Relaxed structures: Fm-3m LiH(100) on F-43m InP(110)

6 cells of LiH(100) on 2 of InP(110), with [011] along [001]; the film is strained by +4.3% and −1.7% in the plane and −0.6% along its normal. The learned potential PET-MAD placed the film on the substrate, for up to three pairs of terminations. DFT then relaxed up to 6 Å on each side of the interface, with the rest of the substrate held and the rest of the film rigid, and the same atoms of each slab alone.

The interface (54 H, 22 In, 54 Li and 22 P atoms), relaxed in r2SCAN+rVV10:
152
Lattice="0 5.886 0 -8.3241 0 0 0 0 53.76" pbc="T T F"
P -6.245 4.235 7.172
P -2.083 4.235 7.172
In -4.165 5.468 7.833
In -0.003 5.468 7.833
In -6.24 2.93 9.392
In -2.079 2.93 9.392
P -8.322 1.466 9.492
P -4.16 1.466 9.492
P -6.242 4.383 11.526
P -2.08 4.383 11.526
In -8.322 5.865 11.586
In -4.16 5.865 11.586
P -4.162 1.472 13.632
P 0 1.472 13.632
In -6.243 2.943 13.632
In -2.081 2.943 13.632
In -4.162 0 15.713
In 0 0 15.713
P -6.243 4.415 15.713
P -2.081 4.415 15.713
P -4.162 1.472 17.794
P 0 1.472 17.794
In -6.243 2.943 17.794
In -2.081 2.943 17.794
In -4.162 0 19.875
In 0 0 19.875
P -6.243 4.415 19.875
P -2.081 4.415 19.875
P -4.162 1.472 21.956
P 0 1.472 21.956
In -6.243 2.943 21.956
In -2.081 2.943 21.956
P -2.085 4.449 24
In -8.298 5.88 24.023
In -4.196 5.881 24.023
P -6.247 4.382 24.06
In -2.088 2.925 26.018
P -8.318 1.494 26.085
P -4.181 1.494 26.086
In -6.25 2.993 26.215
In -4.106 5.748 28.007
In -0.074 5.75 28.007
P -2.09 4.22 28.164
P -6.252 4.403 28.334
H -3.713 0.728 29.692
H -0.471 0.731 29.689
Li -2.093 2.193 29.798
Li -7.475 4.436 30.695
Li -5.041 4.437 30.696
Li -2.096 4.451 30.676
Li -7.58 1.754 30.803
Li -4.935 1.754 30.801
H -3.535 3.22 30.847
H -0.656 3.219 30.849
H -6.258 0.219 30.921
H -6.258 3.046 31.088
H -2.097 4.764 32.648
Li -3.475 3.138 32.731
Li -0.718 3.137 32.732
Li -6.258 0.186 32.773
H -7.698 1.65 32.815
H -4.819 1.651 32.815
H -7.674 4.658 32.816
H -4.843 4.658 32.817
Li -3.467 0.254 32.936
Li -0.726 0.254 32.937
H -2.097 1.669 32.875
Li -6.258 3.148 32.87
H -6.259 0.225 34.817
H -3.477 0.214 34.821
H -0.716 0.214 34.821
Li -7.643 1.692 34.806
Li -4.875 1.692 34.806
Li -2.097 1.735 34.807
H -6.259 3.154 34.816
H -3.477 3.183 34.803
H -0.717 3.183 34.803
Li -7.647 4.633 34.796
Li -4.87 4.633 34.796
Li -2.097 4.625 34.828
Li -6.259 0.225 36.797
Li -3.484 0.225 36.797
Li -0.709 0.225 36.797
H -7.646 1.696 36.797
H -4.871 1.696 36.797
H -2.097 1.696 36.797
Li -6.259 3.168 36.797
Li -3.484 3.168 36.797
Li -0.709 3.168 36.797
H -7.646 4.639 36.797
H -4.871 4.639 36.797
H -2.097 4.639 36.797
H -6.259 0.225 38.781
H -3.484 0.225 38.781
H -0.709 0.225 38.781
Li -7.646 1.696 38.781
Li -4.871 1.696 38.781
Li -2.097 1.696 38.781
H -6.259 3.168 38.781
H -3.484 3.168 38.781
H -0.709 3.168 38.781
Li -7.646 4.639 38.781
Li -4.871 4.639 38.781
Li -2.097 4.639 38.781
Li -6.259 0.225 40.765
Li -3.484 0.225 40.765
Li -0.709 0.225 40.765
H -7.646 1.696 40.765
H -4.871 1.696 40.765
H -2.097 1.696 40.765
Li -6.259 3.168 40.765
Li -3.484 3.168 40.765
Li -0.709 3.168 40.765
H -7.646 4.639 40.765
H -4.871 4.639 40.765
H -2.097 4.639 40.765
H -6.259 0.225 42.748
H -3.484 0.225 42.748
H -0.709 0.225 42.748
Li -7.646 1.696 42.748
Li -4.871 1.696 42.748
Li -2.097 1.696 42.748
H -6.259 3.168 42.748
H -3.484 3.168 42.748
H -0.709 3.168 42.748
Li -7.646 4.639 42.748
Li -4.871 4.639 42.748
Li -2.097 4.639 42.748
Li -6.26 0.226 44.718
Li -3.485 0.226 44.718
Li -0.711 0.226 44.718
H -7.645 1.697 44.713
H -4.87 1.697 44.713
H -2.095 1.697 44.713
Li -6.26 3.169 44.718
Li -3.485 3.169 44.718
Li -0.711 3.169 44.718
H -7.645 4.64 44.713
H -4.87 4.64 44.713
H -2.095 4.64 44.713
Li -7.648 1.695 46.627
Li -4.873 1.695 46.627
Li -2.098 1.695 46.627
Li -7.648 4.638 46.627
Li -4.873 4.638 46.627
Li -2.098 4.638 46.627
H -6.258 0.226 46.692
H -3.484 0.226 46.692
H -0.709 0.226 46.692
H -6.258 3.169 46.692
H -3.484 3.169 46.692
H -0.709 3.169 46.692

The strained slab of Fm-3m LiH(100) alone (54 H and 54 Li atoms), relaxed in r2SCAN+rVV10:
108
Lattice="0 5.886 0 -8.3241 0 0 0 0 30.24" pbc="T T F"
H -6.261 0.233 7.194
H -3.487 0.233 7.194
H -0.711 0.233 7.194
Li -7.649 1.704 7.246
Li -4.873 1.704 7.246
Li -2.099 1.705 7.246
H -6.261 3.176 7.193
H -3.486 3.175 7.194
H -0.712 3.176 7.194
Li -7.647 4.647 7.246
Li -4.875 4.647 7.246
Li -2.099 4.646 7.245
Li -6.261 0.233 9.177
Li -3.486 0.232 9.176
Li -0.712 0.233 9.176
H -7.648 1.704 9.183
H -4.873 1.704 9.183
H -2.098 1.705 9.184
Li -6.261 3.176 9.177
Li -3.487 3.176 9.176
Li -0.712 3.176 9.176
H -7.648 4.647 9.183
H -4.873 4.647 9.183
H -2.098 4.647 9.183
H -6.26 0.233 11.155
H -3.485 0.233 11.155
H -0.711 0.233 11.155
Li -7.648 1.704 11.154
Li -4.873 1.704 11.154
Li -2.099 1.704 11.154
H -6.26 3.176 11.155
H -3.485 3.175 11.155
H -0.711 3.175 11.155
Li -7.648 4.647 11.154
Li -4.873 4.647 11.154
Li -2.099 4.647 11.154
Li -6.26 0.232 13.125
Li -3.485 0.232 13.125
Li -0.71 0.232 13.125
H -7.647 1.704 13.125
H -4.872 1.704 13.125
H -2.098 1.704 13.125
Li -6.26 3.175 13.125
Li -3.485 3.175 13.125
Li -0.71 3.175 13.125
H -7.647 4.647 13.125
H -4.872 4.647 13.125
H -2.098 4.647 13.125
H -6.26 0.232 15.109
H -3.485 0.232 15.109
H -0.71 0.232 15.109
Li -7.647 1.704 15.109
Li -4.872 1.704 15.109
Li -2.098 1.704 15.109
H -6.26 3.175 15.109
H -3.485 3.175 15.109
H -0.71 3.175 15.109
Li -7.647 4.647 15.109
Li -4.872 4.647 15.109
Li -2.098 4.647 15.109
Li -6.26 0.232 17.093
Li -3.485 0.232 17.093
Li -0.71 0.232 17.093
H -7.647 1.704 17.093
H -4.872 1.704 17.093
H -2.098 1.704 17.093
Li -6.26 3.175 17.093
Li -3.485 3.175 17.093
Li -0.71 3.175 17.093
H -7.647 4.647 17.093
H -4.872 4.647 17.093
H -2.098 4.647 17.093
H -6.26 0.232 19.076
H -3.485 0.232 19.076
H -0.71 0.232 19.076
Li -7.647 1.704 19.076
Li -4.872 1.704 19.076
Li -2.098 1.704 19.076
H -6.26 3.175 19.076
H -3.485 3.175 19.076
H -0.71 3.175 19.076
Li -7.647 4.647 19.076
Li -4.872 4.647 19.076
Li -2.098 4.647 19.076
Li -6.261 0.234 21.046
Li -3.486 0.234 21.046
Li -0.712 0.234 21.046
H -7.646 1.705 21.041
H -4.871 1.705 21.041
H -2.096 1.705 21.041
Li -6.261 3.177 21.046
Li -3.486 3.177 21.046
Li -0.712 3.177 21.046
H -7.646 4.648 21.041
H -4.871 4.648 21.041
H -2.096 4.648 21.041
H -6.259 0.234 23.02
H -3.484 0.234 23.02
H -0.71 0.234 23.02
Li -7.649 1.703 22.955
Li -4.874 1.703 22.955
Li -2.099 1.703 22.955
H -6.259 3.177 23.02
H -3.484 3.177 23.02
H -0.71 3.177 23.02
Li -7.649 4.646 22.955
Li -4.874 4.646 22.955
Li -2.099 4.646 22.955
